Relaxed structures: amorphous La52Si30Al18 oxide

A learned potential made each cell by melting and quenching, and DFT then relaxed it at 0 K.

A cell of the glass, with its volume free (Al7La19O61Si11), relaxed in r2SCAN+rVV10:
98
Lattice="11.1631 0 0 0 11.1631 0 0 0 11.1631" pbc="T T T"
La 9.844 4.406 0.166
O 4.767 5.58 0.399
O 0.05 1.148 0.545
O 6.45 10.907 0.457
O 6.666 7.756 0.606
O 5.601 2.185 0.728
Si 3.245 5.177 0.895
O 2.356 6.55 0.982
Si 6.942 3.045 1.158
O 10.001 7.948 1.203
La 4.81 9.396 1.343
O 8.29 2.211 1.554
La 8.566 11.036 1.776
O 2.301 9.47 1.904
Si 0.406 1.906 1.993
O 11.018 3.426 1.96
O 8.924 5.342 2.089
O 1.984 1.681 2.315
O 3.388 4.668 2.408
O 6.439 3.721 2.537
La 6.296 6.092 2.491
Al 9.641 6.912 2.532
O 4.699 7.738 2.941
O 6.859 9.721 3.035
O 4.315 0.006 3.165
O 10.706 1.116 3.182
La 4.125 2.662 3.275
La 2.489 7.146 3.275
O 8.201 7.442 3.364
La 9.161 3.539 3.626
O 10.958 6.664 3.672
La 1.919 10.849 3.762
O 9.248 9.834 3.902
Si 7.931 8.905 3.988
O 7.877 1.511 4.58
O 5.074 4.663 4.638
La 5.21 9.868 4.815
O 7.728 5.007 4.915
O 2.655 3.339 5.082
O 2.855 9.07 5.084
Si 0.064 6.019 5.168
O 10.657 4.479 5.308
O 1.683 6.079 5.275
O 7.201 8.613 5.404
La 9.868 0.275 5.53
Si 6.354 4.509 5.589
O 3.193 0.824 5.66
O 0.559 10.36 5.699
O 4.303 7.201 5.848
Si 7.139 1.539 6.023
Si 2.434 2.174 6.138
O 6.294 2.933 6.162
O 6.141 0.311 6.387
O 10.491 6.862 6.383
Si 3.289 8.287 6.446
O 0.856 1.916 6.624
La 3.564 5.197 6.627
La 8.108 6.842 6.912
O 6.187 5.297 6.998
O 9.177 9.648 7.114
O 8.281 1.563 7.199
O 4.275 9.275 7.402
O 2.17 7.764 7.475
La 0.212 9.098 7.524
O 3.184 2.579 7.565
La 10.88 4.075 7.75
O 8.837 4.905 7.925
La 4.26 0.503 8.022
Al 1.028 1.119 8.247
O 1.867 4.879 8.325
O 2.101 10.935 8.465
O 10.671 0.408 8.706
La 7.24 3.501 8.716
La 8.009 10.603 8.762
O 4.207 6.686 8.905
Al 4.521 8.405 8.975
Al 2.735 3.561 9.249
O 4.592 3.993 9.152
O 6.234 8.753 9.29
O 6.235 1.219 9.404
O 1.323 2.422 9.367
O 6.782 6.188 9.584
O 9.58 2.791 9.672
Al 5.132 5.522 9.838
La 1.886 6.793 9.829
O 8.632 8.107 9.818
O 0.367 8.77 10.01
O 10.731 6.18 10.145
Al 10.196 1.235 10.216
Si 7.1 7.661 10.23
O 3.485 8.87 10.297
O 4.06 0.429 10.61
O 9.024 0.02 10.7
Al 10.188 7.808 10.662
Si 5.586 0.893 10.885
O 2.536 4.324 10.882
La 1.85 10.471 10.939
O 7.343 4.011 11.09

A cell of the glass, with its volume free (Al7La19O61Si11), relaxed in r2SCAN+rVV10:
98
Lattice="11.3701 0 0 0 11.3701 0 0 0 11.3701" pbc="T T T"
O 5.246 8.522 0.187
Si 5.401 6.957 0.505
O 8.603 7.862 0.567
O 3.676 1.555 0.701
La 8.222 5.569 0.888
Si 4.533 0.204 0.964
O 3.95 6.365 1.013
O 1.235 10.456 1.033
O 6.026 3.982 1.131
Al 7.563 10.871 1.1
O 6.068 0.42 1.496
O 8.661 0.716 1.638
La 3.018 8.513 1.615
O 9.287 3.625 1.723
O 10.148 9.683 1.69
O 6.359 6.712 1.774
Si 0.313 9.746 2.188
O 3.885 10.721 2.203
O 3.051 3.819 2.273
Al 8.906 8.401 2.274
La 7.213 2.496 2.369
O 0.396 4.423 2.425
O 0.859 8.236 2.385
O 7.583 9.674 2.433
O 9.189 6.678 2.713
La 1.966 1.207 2.822
Si 10.438 3.497 2.846
O 10.925 1.957 3.1
La 4.907 5.391 3.149
Si 1.854 4.323 3.254
O 0.515 10.695 3.526
La 9.501 0.041 3.64
O 6.637 4.207 3.822
O 4.354 8.09 3.807
O 2.138 5.769 3.89
La 11.128 6.723 3.986
O 9.58 8.836 4.028
La 5.899 10.056 3.995
O 1.658 3.139 4.347
O 9.906 4.153 4.253
O 7.664 1.288 4.399
O 6.532 7.122 4.72
O 2.832 0.472 4.871
Si 5.047 7.474 5.193
O 1.142 8.221 5.293
La 7.818 5.255 5.468
O 5.406 0.59 5.579
Si 9.044 8.857 5.572
O 7.691 9.794 5.603
O 4.342 6.09 5.682
Al 6.851 1.657 5.912
Si 3.851 0.755 6.088
La 11.26 3.378 6.095
La 1.131 10.208 6.107
O 11.356 5.758 6.18
O 9.001 7.377 6.222
O 4.962 8.729 6.216
O 10.097 9.803 6.423
O 6.43 3.28 6.458
La 2.076 6.56 6.509
O 0.069 1.006 6.806
O 3.728 2.05 7.02
O 9.245 4.318 7.243
O 3.528 10.882 7.15
O 7.864 1.289 7.317
O 1.881 4.169 7.357
La 4.467 4.295 7.526
Al 4.747 9.701 7.614
O 6.514 5.523 7.824
La 8.391 10.617 8.025
La 10.132 6.385 8.218
O 1.668 8.516 8.204
Si 0.109 1.099 8.434
O 5.957 10.543 8.539
La 7.682 3.344 8.55
O 0.129 2.721 8.726
O 3.238 6.412 8.749
Si 1.277 3.949 8.874
O 1.438 0.332 9.036
O 4.204 8.834 9.048
O 10.257 0.308 9.15
Al 6.858 6.431 9.247
Si 2.832 7.899 9.239
La 3.734 1.159 9.295
O 0.449 5.254 9.304
O 5.284 3.015 9.375
O 7.007 8.19 9.404
O 9.779 8.789 9.469
O 2.489 3.318 9.747
O 8.396 5.685 9.769
Al 5.711 9.553 10.115
La 0.398 9.827 10.188
Al 8.359 8.67 10.477
O 5.799 6.037 10.596
O 2.218 8.24 10.708
O 7.469 10.206 10.838
O 4.632 10.877 10.865
La 4.099 4.043 11.365

A cell of the glass, with its volume free (Al6La20O63Si12), relaxed in r2SCAN+rVV10:
101
Lattice="11.3494 0 0 0 11.3494 0 0 0 11.3494" pbc="T T T"
O 0.225 1.054 0.435
O 7.324 2.197 0.386
La 6.23 8.842 0.385
La 2.499 10.796 0.422
O 2.592 2.422 0.472
O 1.119 6.77 0.495
O 10.259 8.128 0.643
Si 0.557 8.26 0.557
La 2.544 4.855 0.812
O 4.675 1.073 1.108
O 3.959 9.341 1.237
O 1.001 9.244 1.748
Si 3.448 1.89 1.798
O 9.035 3.971 1.933
O 9.25 0.464 2.017
La 10.654 5.601 1.986
O 6.395 4.602 2.25
O 6.01 7.205 2.193
La 6.885 0.582 2.3
O 2.483 0.773 2.519
O 3.836 5.816 2.548
O 1.018 4.139 2.563
O 7.496 9.636 2.553
Si 5.447 5.821 2.82
La 11.333 1.784 2.917
O 3.783 3.002 2.901
La 9.94 9.535 2.861
Al 7.817 4.025 3.176
O 9.308 7.153 3.341
La 3.007 8.553 3.278
O 1.198 6.76 3.417
O 11.167 11.129 3.893
O 7.4 2.539 4.054
O 5.696 0.006 4.309
La 6.74 8.259 4.279
La 2.543 4.63 4.357
O 5.636 5.836 4.441
O 8.3 4.897 4.6
O 9.934 2.349 4.85
La 3.505 1.173 4.921
Al 9.254 6.327 4.892
Si 0.595 7.09 4.898
O 4.568 8.408 4.878
O 11.183 8.507 4.918
O 1.498 2.53 4.959
O 2.642 10.272 4.952
Si 8.409 2.168 5.305
O 10.921 5.836 5.303
O 7.864 0.679 5.726
Si 6.39 11.294 5.795
O 4.408 3.466 5.9
O 1.894 6.979 5.866
La 0.481 10.565 5.941
O 8.215 7.097 6.062
O 6.655 9.744 6.245
La 6.554 5.016 6.343
O 8.276 3.042 6.734
La 0.028 3.182 6.7
O 5.218 0.472 6.776
La 3.973 9.539 6.771
O 2.236 4.347 7.035
O 2.355 0.449 7.144
O 9.496 10.059 7.088
O 10.652 1.053 7.32
Si 3.687 3.69 7.328
O 6.116 6.943 7.646
La 7.909 8.513 7.93
O 0.997 9.136 7.93
Si 9.674 0 8.012
La 1.505 6.499 8.145
O 4.665 4.728 8.159
O 3.606 7.642 8.235
O 3.684 2.399 8.317
Al 8.227 2.536 8.44
O 11.121 4.911 8.368
Si 2.63 1.144 8.57
O 8.366 0.75 8.652
Si 5.114 7.523 8.792
O 6.768 3.136 9.109
O 1.318 1.847 9.228
O 10.384 7.937 9.203
O 5.653 8.997 9.169
Si 0.004 9.259 9.164
O 10.446 10.64 9.365
O 9.426 3.058 9.633
O 3.399 0.201 9.652
Si 4.385 5.051 9.755
O 2.796 5.314 9.845
Al 10.534 4.403 9.915
O 5.188 6.47 10.071
La 5.627 1.325 10.186
O 7.854 7.781 10.335
O 0.925 9.138 10.542
Al 9.465 7.329 10.602
O 9.608 5.61 10.847
Al 1.06 2.292 10.903
O 4.867 4.04 10.901
O 0.395 3.892 11.07
La 9.251 0.857 11.176
La 7.365 4.316 11.265
O 6.968 10.986 11.271

A cell of the glass, with its volume free (Al7La19O61Si11), relaxed in r2SCAN+rVV10:
98
Lattice="11.267 0 0 0 11.267 0 0 0 11.267" pbc="T T T"
O 8.688 0.994 0.006
O 8.191 6.02 0.032
O 0.41 7.33 0.037
Si 8.643 4.381 0.133
Al 7.65 7.713 0.259
O 3.39 7.511 0.617
Al 4.668 1.714 0.692
O 9.032 8.659 0.694
La 0.062 9.521 0.9
La 4.168 9.583 1.087
La 4.372 5.494 1.233
La 7.654 10.706 1.197
O 5.315 3.232 1.274
O 0.898 3.495 1.347
La 10.33 1.83 1.394
La 10.456 6.26 1.616
O 6.533 8.027 1.647
O 2.068 10.204 1.563
O 8.726 3.822 1.664
O 4.021 0.74 1.961
O 9.855 11.007 2.343
O 6.41 5.598 2.511
Si 1.295 3.806 2.88
O 2.912 4.177 2.935
Si 6.935 7.061 2.915
O 11.146 8.007 2.898
La 6.831 3.268 3.046
O 6.768 0.518 3.154
O 0.57 5.207 3.299
O 8.526 7.123 3.264
O 3.979 9.224 3.474
La 2.698 0.105 3.555
O 0.994 2.493 3.788
O 3.679 6.357 4.079
La 9.718 9.416 4.155
Si 3.643 4.727 4.32
O 6.253 7.58 4.297
O 5.053 3.97 4.375
Al 4.533 7.923 4.457
O 0.895 9.828 4.493
Si 6.403 0.43 4.737
La 1.056 7.044 4.783
O 8.241 4.203 4.971
O 4.842 0.326 5.234
O 6.909 1.904 5.314
O 7.343 10.548 5.429
O 2.85 4.271 5.644
La 8.256 6.383 5.625
O 10.399 7.778 5.655
O 0.017 5.198 6.047
Si 0.93 10.362 6.017
O 1.892 0.415 6.057
Al 8.237 2.862 6.08
O 4.276 8.105 6.195
O 9.777 2.053 6.253
La 0.927 2.9 6.306
O 10.594 10.592 6.368
La 5.034 3.152 6.637
O 5.994 5.533 6.656
O 1.519 9.24 7.03
O 8.329 8.561 7.057
Al 7.558 10.088 7.109
Al 4.928 6.813 7.188
La 3.807 10.372 7.21
Al 9.941 0.691 7.302
O 7.388 3.123 7.608
Si 10.906 5.423 7.616
O 9.346 5.939 7.795
O 8.483 0.059 7.99
La 10.39 8.483 7.976
O 6.127 10.069 8.135
O 2.505 2.716 8.243
O 4.681 1.179 8.262
O 11.204 3.974 8.258
O 3.693 6.131 8.256
O 0.54 6.619 8.271
O 0 1.007 8.378
O 6.071 7.483 8.35
O 5.008 3.866 8.848
La 7.202 5.23 8.815
O 2.41 0.24 9.126
Si 3.362 1.633 9.099
Si 5.775 8.833 9.179
Si 0.794 0.193 9.546
La 7.096 1.485 9.513
Si 4.204 5.121 9.454
O 4.191 9.074 9.469
O 0.387 9.894 9.692
La 2.201 7.499 9.899
La 1.056 3.498 10.219
O 7.64 3.595 10.43
O 2.88 5.014 10.41
O 5.348 5.82 10.392
O 6.764 8.828 10.464
O 3.517 2.085 10.635
O 0.522 1.038 10.916
O 10.185 4.327 10.933
O 5.839 0.53 11.249

A cell of the glass, with its volume free (Al6La20O61Si11), relaxed in r2SCAN+rVV10:
98
Lattice="11.2525 0 0 0 11.2525 0 0 0 11.2525" pbc="T T T"
O 3.812 7.694 0.007
O 7.841 8.062 0.027
O 10.973 0.426 0.318
La 5.654 3.585 0.461
O 10.501 8.411 0.603
La 1.146 4.229 0.66
O 6.531 10.369 0.731
La 8.87 10.153 0.911
O 8.973 5.86 1.133
Si 8.798 4.231 1.169
O 10.216 3.529 1.484
Al 7.915 7.214 1.551
La 4.793 8.848 1.586
O 1.559 2.038 1.684
O 0.858 6.794 1.867
O 2.47 10.008 1.892
O 6.305 6.967 2.126
O 7.606 3.803 2.178
O 2.556 4.572 2.306
Al 10.667 7.859 2.346
O 8.596 0.584 2.566
La 10.818 1.478 2.742
O 5.169 3.343 2.682
O 8.824 8.237 2.7
O 0.083 9.397 3.122
Si 1.595 10.066 3.269
La 3.061 2.54 3.464
La 7.205 1.904 3.652
La 5.727 5.449 3.746
O 4.086 7.278 3.689
La 1.92 6.092 3.797
O 1.414 0.291 3.931
O 10.702 6.82 3.928
O 4.935 0.916 4.013
O 0.69 3.221 4.286
O 8.129 5.752 4.393
O 2.25 9.075 4.417
O 5.294 9.623 4.569
O 9.426 2.444 4.728
O 3.643 4.655 4.767
Si 9.615 6.124 4.889
Al 3.885 8.558 4.857
La 7.66 8.6 5.021
Si 5.225 11.159 5.236
Si 10.709 3.223 5.336
O 10.236 4.798 5.644
La 0.018 8.738 5.82
O 6.7 0.332 5.852
O 9.285 9.937 5.896
O 5.748 3.912 6.135
O 9.396 7.166 6.123
Si 4.123 4.189 6.244
O 6.289 6.811 6.223
O 1.287 6.662 6.355
O 3.51 2.702 6.454
O 3.736 8.216 6.527
O 4.178 11.168 6.472
O 11.226 2.792 6.812
La 7.788 4.813 6.91
La 1.825 1.322 7.168
Al 2.83 6.894 7.164
O 3.6 5.318 7.283
O 1.346 10.088 7.326
O 6.999 8.958 7.409
Si 6.424 7.466 7.731
La 8.27 10.888 7.75
La 5.451 1.75 7.931
La 0.453 4.949 8.027
O 7.756 2.577 8.231
O 7.485 6.495 8.484
La 3.832 9.768 8.486
O 9.455 4.745 8.59
O 10.589 8.898 8.652
Si 0.514 9.993 8.731
O 2.553 7.358 8.836
O 5.175 7.528 8.777
O 11.193 0.301 8.868
O 3.222 0.812 8.862
O 1.987 3.438 8.898
O 4.848 3.544 9.108
O 6.097 10.946 9.178
Al 8.85 3.302 9.418
Si 3.359 3.712 9.711
Al 3.95 6.785 9.783
O 10.304 2.471 9.923
O 1.614 9.859 9.908
O 8.877 0.151 10.023
La 9.311 6.976 9.962
Si 10.311 0.888 10.171
O 0.259 5.892 10.179
O 3.45 5.224 10.367
Si 5.77 11.168 10.79
O 8.123 3.872 10.935
O 4.269 10.509 10.956
O 5.852 1.502 11.057
O 3.261 2.846 11.094
La 1.369 7.794 11.096
La 2.336 0.594 11.246

A cell of the glass, with its volume free (Al7La19O61Si11), relaxed in r2SCAN+rVV10:
98
Lattice="11.3281 0 0 0 11.3281 0 0 0 11.3281" pbc="T T T"
O 10.754 6.835 0.238
O 5.311 1.047 0.284
O 2.247 7.746 0.492
O 10.311 3.276 0.743
Al 9.029 6.653 0.652
La 10.01 0.739 1.022
O 7.741 5.407 0.986
Al 0.803 7.085 1.288
O 8.308 8.219 1.329
O 5.399 3.477 1.441
O 1.183 0.88 1.512
O 1.37 5.408 1.565
La 5.509 5.783 1.819
La 2.306 9.665 1.965
O 8.487 1.864 2.201
La 6.337 1.543 2.49
O 2.112 3.172 2.584
O 9.508 6.497 2.617
La 8.986 4.057 2.658
Si 1.885 1.59 2.757
O 0.748 7.948 2.821
Si 1.288 4.52 2.916
Si 8.424 7.685 2.876
O 4.245 9.074 2.881
O 7.649 10.593 2.881
O 3.277 0.827 3.11
O 6.947 7.293 3.403
O 11.131 4.439 3.529
O 10.251 11.18 3.717
O 9.203 8.74 3.876
Si 8.832 10.349 3.941
O 4.834 5.221 4.003
O 0.973 1.431 4.096
O 2.073 5.263 4.133
O 7.266 3.34 4.227
La 5.842 9.381 4.242
O 5.58 0.557 4.519
La 11.202 6.712 4.624
Al 3.913 1.1 4.753
Al 3.489 4.507 4.837
Si 11.156 0.645 4.903
O 3.762 2.791 5.198
O 8.94 5.949 5.208
O 8.269 10.662 5.416
La 6.54 5.102 5.503
O 10.273 1.685 5.747
O 0.485 10.854 5.911
O 3.289 0.081 6.039
La 7.367 1.618 5.958
O 7.223 7.614 6.316
O 3.506 5.126 6.506
Si 8.719 6.863 6.533
O 9.983 7.862 6.715
O 5.336 9.32 6.703
O 0.76 5.519 6.838
O 6.357 3.534 7.119
Al 1.773 11.124 7.227
Al 4.464 10.769 7.269
La 9.639 10.4 7.388
O 5.625 0.764 7.454
Si 2.24 5.375 7.518
Si 6.46 8.467 7.547
La 0.003 2.98 7.6
O 1.697 1.519 7.729
O 8.635 1.085 7.831
La 4.169 2.7 7.784
O 8.514 5.888 7.802
O 3.037 10.116 8.122
O 7.581 9.444 8.162
O 2.173 3.998 8.432
O 2.602 6.477 8.633
O 0.483 10.762 8.59
O 5.823 7.486 8.655
La 10.552 6.799 9.083
O 3.953 0.962 9.501
La 7.25 1.515 9.504
O 1.015 8.364 9.486
O 9.925 9.241 9.521
La 6.865 5.333 9.63
O 11.023 4.552 9.694
O 5.533 3.289 9.838
La 3.456 8.335 9.754
Si 0.148 9.674 9.794
O 10.835 2.019 9.868
O 8.577 3.49 9.984
O 5.512 10.134 10.077
La 1.69 1.058 10.325
O 8.464 6.936 10.299
Si 10.141 3.407 10.471
La 7.702 9.236 10.548
Si 4.544 11.287 10.632
La 2.443 5.093 10.706
O 8.334 0.088 10.961
O 4.605 5.988 11.01
O 2.99 2.945 11.132
O 0.335 10.423 11.206
Al 4.721 2.781 11.317
O 3.252 10.556 11.286
